Relaxed structures from a DFT study of Bi on S's site in free-standing monolayer 1T-SnS2

They can include metastable forms and reference structures, such as a clean host or a free molecule. Learned potentials proposed many of the starting structures, and made any amorphous part.

A slab (BiS71Sn36, net moment 1 μB), relaxed in HSE06:
108
Lattice="21.9573 0 0 -10.9787 19.0156 0 0 0 19" pbc="T T F"
S 2.051 1.013 7.683
S 19.834 0.993 7.751
S 5.529 1.065 8.041
S 3.721 4.281 8.048
S -0.031 4.364 8.041
S 10.975 16.754 8.026
S 9.157 1.063 8.087
S 12.791 1.061 8.114
S 16.396 1.078 8.118
S 7.34 4.248 8.097
S 10.99 4.241 8.127
S 1.843 7.437 8.14
S 5.502 7.42 8.138
S 9.16 7.41 8.143
S -0.006 10.57 8.146
S -5.487 13.72 8.134
S -1.833 13.722 8.126
S 1.829 13.727 8.132
S -7.321 16.863 8.107
S -3.654 16.885 8.087
S -0.004 16.898 8.104
S 3.644 16.894 8.122
S 14.66 4.238 8.18
S -1.855 7.409 8.183
S 12.824 7.398 8.169
S 16.489 7.369 8.208
S -3.663 10.558 8.161
S 3.67 10.579 8.152
S 7.327 10.578 8.161
S 10.985 10.565 8.156
S 14.645 10.553 8.165
S 5.489 13.733 8.159
S 9.147 13.734 8.162
S 12.809 13.728 8.152
S 7.306 16.877 8.166
S 18.377 4.174 8.321
Sn -0.034 0.128 8.511
Sn 1.846 3.266 9.354
Sn 3.703 0.004 9.463
Sn 18.222 0.037 9.529
Sn 5.509 3.175 9.518
Sn -3.64 19.013 9.521
Sn 10.972 0.002 9.552
Sn 14.604 0 9.577
Sn 9.152 3.174 9.555
Sn 12.798 3.17 9.587
Sn 7.324 6.347 9.579
Sn 10.984 6.344 9.598
Sn 14.647 6.335 9.645
Sn 0.001 6.352 9.592
Sn 3.663 6.375 9.581
Sn -5.478 9.497 9.627
Sn -1.827 9.506 9.619
Sn 1.831 9.521 9.598
Sn 5.493 9.52 9.607
Sn 9.153 9.51 9.607
Sn 12.814 9.504 9.616
Sn -7.303 12.664 9.601
Sn -3.653 12.669 9.591
Sn -0.002 12.675 9.583
Sn 3.652 12.678 9.6
Sn 7.31 12.677 9.619
Sn 10.98 12.668 9.601
Sn -9.118 15.829 9.598
Sn -5.463 15.836 9.566
Sn -1.826 15.843 9.552
Sn 1.818 15.845 9.566
Sn 5.455 15.841 9.605
Sn 9.117 15.833 9.609
Sn 16.454 3.164 9.663
Sn -3.638 6.325 9.695
Sn -1.741 3.149 9.825
S 3.661 2.063 10.913
S 7.309 2.114 10.979
S 10.948 2.109 11.015
S 1.855 5.293 11.004
S 5.486 5.265 11.002
S 9.142 5.279 11.025
S 7.324 8.451 11.049
S 1.829 11.631 11.048
S -7.299 14.783 11.037
S -3.649 14.796 11.024
S -0.008 14.796 11.02
S 3.635 14.785 11.046
S 10.98 14.834 11.029
S 5.45 17.945 11.015
S -5.469 17.976 10.959
S -1.835 17.962 10.994
S 1.801 17.954 11.018
S 18.101 1.974 11.128
S 14.565 2.103 11.051
S 12.788 5.28 11.058
S 16.45 5.281 11.121
S -3.665 8.481 11.094
S 0.022 8.471 11.052
S 3.678 8.464 11.053
S 10.976 8.456 11.058
S 14.632 8.464 11.079
S -5.484 11.631 11.059
S -1.826 11.634 11.05
S 5.488 11.629 11.064
S 9.157 11.631 11.06
S 12.807 11.636 11.056
S 7.314 14.789 11.069
S -8.911 17.879 11.126
S -1.789 5.405 11.161
S 8.942 17.913 11.178
Bi -0.017 0.532 11.317

A slab (BiS71Sn36, charge -1), relaxed in r2SCAN+rVV10:
108
Lattice="21.931 0 0 -10.9655 18.9928 0 0 0 19" pbc="T T F"
S 5.483 1.056 7.731
S 9.137 1.054 7.675
S 12.792 1.054 7.671
S 16.449 1.056 7.725
S 7.293 4.219 7.713
S 10.965 4.223 7.678
S 14.637 4.22 7.708
S -1.827 7.386 7.731
S 1.828 7.385 7.732
S 5.473 7.372 7.713
S 9.132 7.383 7.689
S 12.798 7.383 7.687
S 16.458 7.373 7.71
S 7.312 10.549 7.678
S -3.654 10.552 7.675
S 0 10.552 7.678
S 3.654 10.551 7.675
S 10.965 10.557 7.687
S 14.619 10.551 7.678
S -5.481 13.718 7.674
S -1.827 13.717 7.661
S 1.827 13.717 7.66
S 5.482 13.717 7.671
S 9.145 13.731 7.707
S 12.787 13.732 7.709
S -7.31 16.883 7.729
S -3.654 16.883 7.677
S -0.001 16.882 7.66
S 3.654 16.882 7.672
S 7.311 16.883 7.724
S 1.85 1.044 7.802
S 20.083 1.044 7.799
S 0.001 4.246 7.803
S 3.612 4.196 7.827
S 18.321 4.196 7.822
S 10.967 16.934 7.821
Sn 10.966 0 9.13
Sn 9.142 3.162 9.149
Sn 12.789 3.162 9.145
Sn 10.966 6.332 9.149
Sn -5.481 9.502 9.147
Sn 5.481 9.502 9.148
Sn 9.138 9.496 9.149
Sn 12.793 9.496 9.148
Sn -7.305 12.661 9.147
Sn -3.655 12.662 9.132
Sn 0 12.662 9.127
Sn 3.655 12.662 9.129
Sn 7.305 12.661 9.145
Sn -1.827 15.827 9.127
Sn 1.828 15.827 9.124
Sn 5.481 15.827 9.15
Sn 3.652 0.002 9.232
Sn 7.312 -0.001 9.156
Sn 14.619 -0.001 9.15
Sn 18.279 0.002 9.227
Sn 5.493 3.153 9.224
Sn 16.437 3.153 9.217
Sn -3.65 6.347 9.22
Sn 0.001 6.328 9.234
Sn 3.65 6.347 9.225
Sn 7.307 6.329 9.174
Sn 14.624 6.329 9.17
Sn -1.827 9.498 9.156
Sn 1.827 9.498 9.156
Sn 10.966 12.666 9.17
Sn -9.121 15.824 9.219
Sn -5.481 15.827 9.155
Sn 9.121 15.824 9.216
Sn 0 0.011 9.34
Sn -1.818 3.16 9.342
Sn 1.818 3.16 9.344
S 7.371 2.106 10.639
S 10.967 2.107 10.605
S 14.562 2.106 10.633
S 9.152 5.277 10.619
S 12.781 5.277 10.616
S 10.966 8.442 10.613
S -3.682 8.495 10.637
S 0 8.492 10.64
S 3.681 8.496 10.639
S 7.318 8.453 10.618
S 14.613 8.452 10.617
S -5.48 11.608 10.606
S -1.828 11.624 10.602
S 1.829 11.624 10.601
S 5.48 11.61 10.604
S 9.133 11.596 10.615
S 12.798 11.595 10.616
S -7.277 14.723 10.636
S 7.277 14.723 10.632
S -3.641 14.764 10.601
S 0.001 14.773 10.59
S 3.642 14.764 10.598
S -5.439 17.912 10.639
S -1.812 17.93 10.601
S 1.814 17.93 10.598
S 5.439 17.912 10.633
S 3.801 2.073 10.741
S 18.129 2.073 10.735
S 5.512 5.292 10.668
S 16.42 5.291 10.663
S -1.869 5.42 10.739
S 1.868 5.42 10.742
S 10.965 14.74 10.662
S -9.034 17.83 10.737
S 9.032 17.83 10.734
Bi -0.001 2.108 11.34

A slab (BiS71Sn36, charge -1), relaxed in HSE06:
108
Lattice="21.9573 0 0 -10.9787 19.0156 0 0 0 19" pbc="T T F"
S -1.831 13.733 7.649
S 1.831 13.733 7.649
S 0 16.904 7.649
S 5.485 1.058 7.744
S 9.146 1.057 7.674
S 12.811 1.057 7.674
S 16.472 1.059 7.746
S 7.297 4.223 7.724
S 10.979 4.228 7.684
S 14.66 4.223 7.724
S -1.829 7.389 7.746
S 1.83 7.39 7.745
S 5.476 7.377 7.724
S 9.142 7.391 7.696
S 12.815 7.391 7.696
S 16.481 7.377 7.724
S -3.659 10.561 7.674
S 0 10.56 7.673
S 3.659 10.561 7.674
S 7.321 10.563 7.684
S 10.979 10.572 7.696
S 14.636 10.563 7.684
S -5.492 13.735 7.674
S 5.492 13.735 7.674
S 9.157 13.754 7.725
S 12.8 13.754 7.724
S -7.323 16.906 7.745
S -3.662 16.904 7.673
S 3.663 16.905 7.674
S 7.323 16.906 7.746
S 1.85 1.045 7.834
S 20.107 1.046 7.837
S -0.001 4.249 7.836
S 3.609 4.197 7.853
S 18.348 4.197 7.854
S 10.979 16.961 7.854
Sn 10.979 -0.001 9.109
Sn 14.636 -0.002 9.143
Sn 9.153 3.165 9.137
Sn 12.804 3.165 9.137
Sn 10.979 6.339 9.139
Sn -5.488 9.513 9.137
Sn -1.829 9.51 9.142
Sn 1.829 9.51 9.142
Sn 5.488 9.513 9.137
Sn 9.149 9.508 9.14
Sn 12.808 9.508 9.14
Sn -7.313 12.676 9.137
Sn -3.659 12.677 9.109
Sn 0 12.677 9.099
Sn 3.659 12.677 9.109
Sn 7.313 12.676 9.138
Sn -5.486 15.845 9.142
Sn -1.829 15.846 9.099
Sn 1.83 15.846 9.099
Sn 5.487 15.845 9.143
Sn -3.657 19.014 9.142
Sn 3.659 0.001 9.241
Sn 18.299 0.001 9.243
Sn 5.501 3.154 9.227
Sn 16.456 3.155 9.228
Sn 0 6.337 9.242
Sn 7.316 6.336 9.167
Sn 14.642 6.337 9.168
Sn -3.653 6.356 9.228
Sn 3.653 6.356 9.228
Sn 10.979 12.681 9.168
Sn -9.13 15.843 9.228
Sn 9.13 15.844 9.229
Sn 0.001 0.011 9.36
Sn -1.821 3.164 9.364
Sn 1.82 3.164 9.36
S 0 14.79 10.546
S 7.385 2.104 10.616
S 10.979 2.105 10.576
S 14.572 2.104 10.617
S 9.163 5.282 10.594
S 12.793 5.283 10.594
S -3.685 8.513 10.616
S 0 8.513 10.617
S 3.685 8.513 10.616
S 7.327 8.464 10.594
S 10.979 8.451 10.588
S 14.631 8.464 10.594
S -5.483 11.624 10.576
S -1.829 11.642 10.564
S 1.829 11.642 10.564
S 5.483 11.624 10.576
S 9.142 11.608 10.594
S 12.816 11.608 10.594
S -7.278 14.737 10.616
S 7.278 14.737 10.617
S -3.64 14.78 10.564
S 3.64 14.78 10.564
S -5.436 17.928 10.617
S -1.812 17.947 10.564
S 1.812 17.947 10.564
S 5.436 17.929 10.618
S 3.814 2.07 10.735
S 18.143 2.071 10.738
S 5.521 5.3 10.651
S 16.436 5.301 10.652
S -1.871 5.437 10.737
S 1.871 5.436 10.736
S 10.979 14.753 10.652
S -9.035 17.847 10.735
S 9.036 17.847 10.737
Bi 0.002 2.112 11.351

A slab (BiS71Sn36, charge -2, net moment 1 μB), relaxed in r2SCAN+rVV10:
108
Lattice="21.931 0 0 -10.9655 18.9928 0 0 0 19" pbc="T T F"
S 5.472 1.055 7.736
S 9.142 1.06 7.678
S 12.785 1.056 7.678
S 16.455 1.06 7.74
S 7.295 4.221 7.72
S 10.958 4.216 7.686
S 14.64 4.222 7.722
S -1.821 7.386 7.737
S 1.818 7.381 7.736
S 5.478 7.375 7.719
S 9.121 7.381 7.696
S 12.806 7.387 7.698
S 16.448 7.37 7.72
S -0.006 10.541 7.676
S 7.307 10.541 7.685
S 14.61 10.541 7.684
S -3.652 10.552 7.677
S 3.658 10.551 7.678
S 10.969 10.56 7.698
S -5.478 13.722 7.677
S -1.839 13.715 7.655
S 1.836 13.721 7.657
S 5.476 13.716 7.677
S 9.152 13.736 7.72
S 12.776 13.731 7.719
S -7.309 16.886 7.738
S -3.664 16.878 7.677
S 0.003 16.886 7.659
S 3.652 16.878 7.678
S 7.314 16.885 7.74
S 1.851 1.041 7.808
S 20.075 1.04 7.81
S -0.002 4.247 7.807
S 3.608 4.19 7.829
S 18.31 4.189 7.832
S 10.959 16.923 7.833
Sn 10.965 0 9.134
Sn -3.656 12.662 9.132
Sn -0.001 12.662 9.124
Sn 3.654 12.661 9.133
Sn -1.828 15.827 9.124
Sn 1.826 15.827 9.126
Sn 3.652 0.002 9.243
Sn 7.311 -0.002 9.161
Sn 14.618 -0.001 9.162
Sn 18.279 0.002 9.245
Sn 5.493 3.152 9.231
Sn 9.141 3.162 9.157
Sn 12.787 3.164 9.158
Sn 16.435 3.154 9.233
Sn -3.652 6.349 9.234
Sn -0.001 6.327 9.242
Sn 3.649 6.348 9.233
Sn 7.307 6.329 9.182
Sn 10.965 6.332 9.161
Sn 14.623 6.33 9.184
Sn -5.483 9.502 9.157
Sn -1.829 9.498 9.161
Sn 1.826 9.498 9.16
Sn 5.481 9.502 9.156
Sn 9.138 9.495 9.16
Sn 12.792 9.496 9.16
Sn -7.306 12.659 9.157
Sn 7.305 12.659 9.157
Sn 10.965 12.665 9.184
Sn -9.121 15.822 9.234
Sn -5.481 15.825 9.161
Sn 5.48 15.825 9.161
Sn 9.121 15.822 9.233
Sn 1.818 3.16 9.34
Sn -0.001 0.008 9.356
Sn -1.822 3.161 9.352
S 7.374 2.11 10.648
S 10.962 2.103 10.615
S 14.565 2.11 10.649
S 9.142 5.272 10.631
S 12.789 5.278 10.633
S 7.312 8.449 10.63
S -3.674 8.507 10.65
S -0.004 8.492 10.647
S 3.683 8.505 10.648
S 10.971 8.45 10.629
S 14.609 8.45 10.631
S -5.469 11.612 10.614
S -1.835 11.622 10.604
S 1.835 11.627 10.605
S 5.47 11.607 10.614
S 9.141 11.597 10.632
S 12.791 11.592 10.631
S 7.277 14.73 10.649
S -3.643 14.761 10.603
S 0.005 14.78 10.591
S 3.635 14.761 10.604
S -5.444 17.907 10.648
S -1.804 17.928 10.606
S 1.805 17.924 10.605
S 5.443 17.912 10.648
S 3.795 2.072 10.748
S 5.518 5.292 10.678
S 16.412 5.288 10.68
S 1.862 5.415 10.748
S -7.266 14.729 10.65
S 10.961 14.737 10.679
S 18.128 2.071 10.752
S -1.862 5.417 10.751
S -9.031 17.833 10.752
S 9.028 17.828 10.753
Bi 0.013 2.126 11.345

A slab (BiS71Sn36, charge -2, net moment 1 μB), relaxed in r2SCAN+rVV10:
108
Lattice="21.931 0 0 -10.9655 18.9928 0 0 0 19" pbc="T T F"
S -1.821 13.723 7.649
S 1.816 13.722 7.649
S -0.003 16.874 7.648
S 5.481 1.064 7.736
S 9.122 1.065 7.67
S 12.803 1.066 7.67
S 16.444 1.064 7.734
S 7.289 4.209 7.717
S 10.963 4.225 7.683
S 14.635 4.21 7.716
S -1.837 7.384 7.737
S 1.832 7.385 7.738
S 5.459 7.377 7.717
S 9.142 7.39 7.693
S 12.783 7.39 7.692
S 16.466 7.377 7.716
S -3.659 10.537 7.671
S -0.002 10.549 7.674
S 3.653 10.537 7.672
S 10.962 10.544 7.69
S 7.31 10.55 7.681
S 14.616 10.551 7.681
S -5.499 13.724 7.668
S 5.494 13.724 7.669
S 9.133 13.739 7.712
S 12.793 13.74 7.712
S -7.319 16.88 7.734
S -3.661 16.887 7.671
S 3.656 16.886 7.67
S 7.312 16.879 7.732
S 20.089 1.049 7.815
S 1.838 1.05 7.818
S -0.002 4.237 7.819
S 3.607 4.197 7.837
S 18.319 4.197 7.835
S 10.963 16.936 7.832
Sn 10.963 0.001 9.125
Sn -7.308 12.661 9.149
Sn -3.658 12.663 9.125
Sn -0.003 12.664 9.118
Sn 3.652 12.663 9.126
Sn 7.303 12.66 9.149
Sn -1.83 15.828 9.117
Sn 1.825 15.829 9.117
Sn 3.652 0.002 9.242
Sn 7.311 0 9.156
Sn 14.615 0.001 9.154
Sn 18.275 0.002 9.239
Sn 5.492 3.156 9.232
Sn 9.14 3.164 9.152
Sn 12.786 3.164 9.152
Sn 16.432 3.157 9.23
Sn -3.655 6.349 9.233
Sn -0.003 6.331 9.244
Sn 3.65 6.349 9.234
Sn 7.307 6.331 9.182
Sn 10.963 6.333 9.157
Sn 14.619 6.332 9.181
Sn -5.485 9.503 9.151
Sn -1.831 9.501 9.157
Sn 1.826 9.501 9.158
Sn 5.48 9.503 9.152
Sn 9.137 9.497 9.155
Sn 12.79 9.497 9.155
Sn 10.963 12.664 9.176
Sn -9.125 15.822 9.227
Sn -5.483 15.826 9.154
Sn 5.478 15.826 9.153
Sn 9.119 15.822 9.227
Sn -0.002 0.01 9.357
Sn -1.823 3.162 9.358
Sn 1.817 3.162 9.361
S 7.368 2.104 10.644
S 10.963 2.115 10.609
S 14.558 2.104 10.642
S 9.159 5.27 10.629
S 12.767 5.269 10.629
S 10.963 8.443 10.622
S -3.683 8.499 10.644
S -0.002 8.505 10.647
S 3.678 8.499 10.645
S 7.314 8.467 10.628
S 14.614 8.467 10.628
S -5.49 11.607 10.608
S -1.818 11.623 10.6
S 1.813 11.623 10.6
S 5.485 11.607 10.609
S 9.118 11.592 10.625
S 12.809 11.593 10.625
S -7.278 14.724 10.64
S 7.272 14.724 10.64
S -3.639 14.777 10.598
S -0.003 14.774 10.582
S 3.635 14.778 10.598
S -5.432 17.908 10.643
S -1.824 17.921 10.598
S 1.82 17.922 10.598
S 5.427 17.908 10.641
S 18.129 2.081 10.75
S 5.501 5.288 10.68
S 16.426 5.288 10.679
S 10.963 14.751 10.674
S -9.042 17.827 10.749
S 9.037 17.827 10.748
S 3.797 2.081 10.752
S -1.876 5.417 10.752
S 1.871 5.418 10.754
Bi -0.005 2.11 11.352

A slab (BiS71Sn36, charge +2, net moment 1 μB), relaxed in HSE06:
108
Lattice="21.9573 0 0 -10.9787 19.0156 0 0 0 19" pbc="T T F"
S 1.965 1.078 7.579
S 3.864 4.338 7.642
S 19.855 1.03 7.689
S 0.008 4.193 7.791
S 5.493 1.063 7.886
S 7.403 4.252 7.871
S -1.847 7.387 7.924
S 1.833 7.416 7.868
S 5.538 7.447 7.889
S 9.181 7.413 7.944
S -0.011 10.574 7.941
S 3.667 10.581 7.948
S 10.964 16.82 7.927
S 9.152 1.062 7.956
S 12.793 1.058 7.993
S 16.415 1.057 7.991
S 11.002 4.231 7.968
S 14.631 4.228 7.988
S 18.27 4.224 7.966
S 12.821 7.395 7.979
S 16.464 7.387 7.979
S -3.667 10.561 7.963
S 7.336 10.585 7.965
S 10.987 10.561 7.968
S 14.638 10.56 7.974
S -5.498 13.739 7.973
S -1.841 13.737 7.971
S 1.824 13.739 7.978
S 5.487 13.743 8
S 9.148 13.739 7.992
S 12.799 13.732 7.975
S -7.358 16.894 7.98
S -3.678 16.9 7.962
S -0.01 16.905 7.981
S 3.652 16.898 8.006
S 7.32 16.888 8.049
Sn -0.052 0.149 8.554
Sn 2.039 3.339 8.858
Sn 5.579 3.208 9.239
Sn 0.004 6.365 9.324
Sn 3.697 6.421 9.283
Sn -7.27 19.009 9.335
Sn 9.174 3.18 9.399
Sn 12.795 3.173 9.446
Sn 16.414 3.173 9.444
Sn 20.048 3.197 9.367
Sn 10.991 6.345 9.423
Sn 14.635 6.343 9.444
Sn -3.667 6.359 9.423
Sn 7.35 6.362 9.357
Sn -5.486 9.506 9.425
Sn -1.827 9.513 9.397
Sn 1.827 9.529 9.372
Sn 5.5 9.531 9.396
Sn 9.157 9.506 9.419
Sn 12.815 9.499 9.432
Sn 10.977 12.641 9.425
Sn -7.305 12.653 9.424
Sn -3.654 12.669 9.421
Sn -0.007 12.678 9.418
Sn 3.644 12.675 9.43
Sn 7.303 12.661 9.444
Sn -5.467 15.829 9.432
Sn -1.829 15.841 9.425
Sn 1.809 15.839 9.442
Sn 12.82 15.782 9.445
Sn -3.632 19.013 9.391
Sn -0.01 19.012 9.434
Sn 7.216 19.008 9.435
Sn 5.444 15.822 9.481
Sn 9.11 15.783 9.475
Sn 3.608 19.006 9.458
S 3.391 2.151 10.6
S 1.859 5.177 10.62
S 5.448 5.247 10.73
S 7.249 2.137 10.804
S -1.775 5.309 10.828
S 9.125 5.286 10.845
S 0.026 8.426 10.815
S 3.656 8.428 10.813
S 7.308 8.435 10.845
S -5.498 18.007 10.836
S 10.946 2.115 10.884
S 14.616 2.112 10.906
S 18.275 2.058 10.887
S 12.803 5.286 10.892
S 16.489 5.271 10.887
S -3.64 8.451 10.867
S 10.976 8.453 10.877
S 14.648 8.454 10.887
S -5.481 11.619 10.879
S -1.826 11.609 10.867
S 1.822 11.602 10.863
S 5.477 11.604 10.882
S 9.15 11.617 10.883
S 12.811 11.628 10.879
S -7.306 14.782 10.883
S -3.661 14.794 10.883
S -0.016 14.783 10.885
S 3.629 14.77 10.91
S 7.301 14.762 10.925
S 10.977 14.803 10.882
S -1.852 17.966 10.874
S 1.798 17.952 10.904
S 5.451 17.951 10.915
S -8.935 17.838 11.036
S 8.947 17.838 11.093
Bi 0.002 0.353 11.421

A slab (BiS71Sn36, charge +2, net moment 1 μB), relaxed in HSE06:
108
Lattice="21.9573 0 0 -10.9787 19.0156 0 0 0 19" pbc="T T F"
S 3.738 4.327 7.362
S 5.622 7.509 7.43
S 10.944 16.768 7.448
S 1.743 1.085 7.471
S 5.499 1.06 7.484
S 7.368 4.248 7.518
S -7.338 16.896 7.522
S 9.172 1.053 7.604
S 11.016 4.224 7.629
S 9.206 7.413 7.567
S 12.838 7.387 7.64
S 7.336 10.601 7.606
S 10.996 10.562 7.598
S 14.654 10.552 7.626
S -5.483 13.728 7.609
S 9.13 13.722 7.614
S 12.815 13.7 7.566
S -3.648 16.894 7.594
S 12.832 1.051 7.696
S -0.105 4.246 7.682
S 14.677 4.212 7.721
S 1.767 7.282 7.749
S -1.841 7.382 7.744
S 16.475 7.376 7.695
S 0.003 10.527 7.714
S -3.646 10.556 7.675
S 3.636 10.555 7.665
S -1.816 13.719 7.668
S 1.824 13.727 7.697
S 5.478 13.742 7.682
S 0.013 16.897 7.674
S 3.659 16.912 7.717
S 7.308 16.932 7.703
S 16.486 1.068 7.767
S 20.123 1.137 7.761
S 18.371 4.177 7.859
Sn 1.956 3.279 8.652
Sn 3.873 6.489 8.761
Sn 10.935 18.8 8.77
Sn 5.553 3.167 8.903
Sn -7.311 19.014 8.91
Sn 9.178 3.166 9.037
Sn 7.392 6.358 8.969
Sn 9.174 9.52 9.045
Sn 10.983 12.664 9.045
Sn -5.482 15.847 9.025
Sn 12.821 15.801 8.972
Sn -3.648 19.009 9.014
Sn 12.812 3.166 9.135
Sn 11.001 6.342 9.069
Sn 14.623 6.341 9.144
Sn -5.499 9.528 9.117
Sn 12.817 9.509 9.077
Sn 5.527 9.572 9.053
Sn -7.313 12.674 9.054
Sn -3.661 12.683 9.101
Sn -0.001 12.676 9.148
Sn 3.651 12.683 9.135
Sn 7.322 12.68 9.099
Sn -1.827 15.843 9.101
Sn 9.111 15.795 9.073
Sn 0.003 19.011 9.115
Sn 16.452 3.17 9.239
Sn -0.118 6.318 9.246
Sn 18.233 6.371 9.202
Sn -1.847 9.517 9.171
Sn 1.828 9.511 9.165
Sn 1.823 15.844 9.156
Sn 5.47 15.841 9.155
Sn 3.65 19.011 9.188
Sn 7.294 19.01 9.218
Sn -1.822 3.169 9.398
S 3.577 2.167 10.266
S 5.401 5.293 10.331
S -9.219 18.062 10.346
S 7.269 2.136 10.441
S -5.542 18.006 10.43
S 9.109 5.283 10.482
S 3.715 8.365 10.465
S 7.318 8.426 10.46
S 10.968 8.457 10.514
S 9.164 11.618 10.518
S 12.806 11.644 10.509
S -5.511 11.662 10.545
S -7.341 14.843 10.474
S -3.687 14.817 10.528
S 11.001 14.82 10.469
S -1.871 17.977 10.528
S 9.253 17.976 10.504
S 10.94 2.12 10.551
S 14.601 2.107 10.64
S 12.772 5.289 10.571
S 0.032 8.431 10.632
S -3.699 8.509 10.615
S 14.621 8.475 10.562
S -1.835 11.632 10.593
S 1.843 11.608 10.603
S 5.502 11.608 10.56
S -0.018 14.792 10.589
S 3.655 14.775 10.605
S 7.337 14.781 10.575
S 5.487 17.927 10.642
S 1.805 17.956 10.608
S 18.245 2.06 10.734
S 1.55 4.85 10.657
S 16.419 5.304 10.652
S -1.946 5.431 10.75
Bi 0.162 2.888 11.638

A slab (BiS71Sn36, charge +1, net moment 2 μB), relaxed in HSE06:
108
Lattice="21.9573 0 0 -10.9787 19.0156 0 0 0 19" pbc="T T F"
S 1.823 1.06 7.67
S 5.484 1.06 7.721
S 9.147 1.057 7.733
S 12.806 1.056 7.732
S 16.467 1.06 7.72
S 20.119 1.05 7.663
S 0.001 4.211 7.666
S 7.337 4.231 7.713
S 10.982 4.228 7.728
S 14.632 4.229 7.719
S 18.276 4.237 7.684
S 3.708 4.253 7.653
S -1.832 7.386 7.719
S 1.831 7.386 7.716
S 5.503 7.407 7.712
S 9.156 7.399 7.725
S 12.808 7.398 7.727
S 16.462 7.399 7.719
S -3.659 10.562 7.735
S -0.002 10.56 7.734
S 3.659 10.562 7.732
S 7.323 10.567 7.728
S 10.98 10.565 7.728
S 14.638 10.566 7.73
S -5.491 13.735 7.736
S -1.832 13.732 7.74
S 1.827 13.731 7.737
S 5.488 13.732 7.732
S 9.15 13.73 7.723
S 12.808 13.73 7.724
S -7.327 16.904 7.725
S -3.664 16.903 7.736
S -0.004 16.901 7.738
S 3.657 16.901 7.731
S 7.322 16.9 7.722
S 10.978 16.892 7.7
Sn 1.906 3.209 9.012
Sn 5.528 3.175 9.15
Sn 20.081 3.18 9.057
Sn 3.684 6.367 9.147
Sn 10.968 18.986 9.083
Sn 9.16 3.17 9.18
Sn 12.803 3.169 9.179
Sn 16.44 3.171 9.162
Sn -0.003 6.346 9.157
Sn 7.333 6.347 9.17
Sn 10.982 6.342 9.18
Sn 14.631 6.343 9.175
Sn 18.28 6.356 9.16
Sn -5.492 9.513 9.18
Sn -1.83 9.512 9.183
Sn 1.829 9.514 9.179
Sn 5.495 9.517 9.178
Sn 9.153 9.51 9.181
Sn 12.808 9.509 9.181
Sn -7.316 12.673 9.182
Sn -3.658 12.677 9.19
Sn -0.001 12.678 9.191
Sn 3.656 12.677 9.185
Sn 7.316 12.674 9.18
Sn 10.979 12.67 9.179
Sn -5.485 15.843 9.186
Sn -1.829 15.844 9.192
Sn 1.825 15.843 9.188
Sn 5.48 15.841 9.18
Sn 9.138 15.825 9.168
Sn 12.814 15.826 9.169
Sn -7.313 19.008 9.164
Sn -3.653 19.011 9.182
Sn -0.001 19.012 9.186
Sn 3.65 19.01 9.179
Sn 7.304 19.006 9.16
S 3.622 2.131 10.581
S 7.311 2.116 10.627
S 10.978 2.113 10.636
S 14.641 2.111 10.629
S 18.318 2.114 10.598
S -1.816 5.249 10.593
S 1.825 5.238 10.576
S 5.477 5.275 10.602
S 9.146 5.282 10.628
S 12.813 5.281 10.63
S 16.481 5.274 10.613
S -3.654 8.442 10.629
S 0.003 8.433 10.624
S 3.657 8.441 10.624
S 7.317 8.449 10.627
S 14.643 8.449 10.63
S 10.98 8.452 10.632
S -5.489 11.62 10.637
S -1.829 11.615 10.64
S 1.829 11.614 10.637
S 5.488 11.619 10.635
S 9.149 11.625 10.631
S 12.809 11.625 10.632
S -7.323 14.797 10.633
S -3.663 14.792 10.641
S -0.001 14.788 10.643
S 3.659 14.79 10.637
S 7.318 14.793 10.63
S 10.977 14.805 10.62
S -9.162 17.984 10.606
S -5.5 17.97 10.628
S -1.834 17.961 10.639
S 1.83 17.959 10.637
S 5.493 17.963 10.624
S 9.152 17.976 10.607
Bi 0.002 2.116 11.347
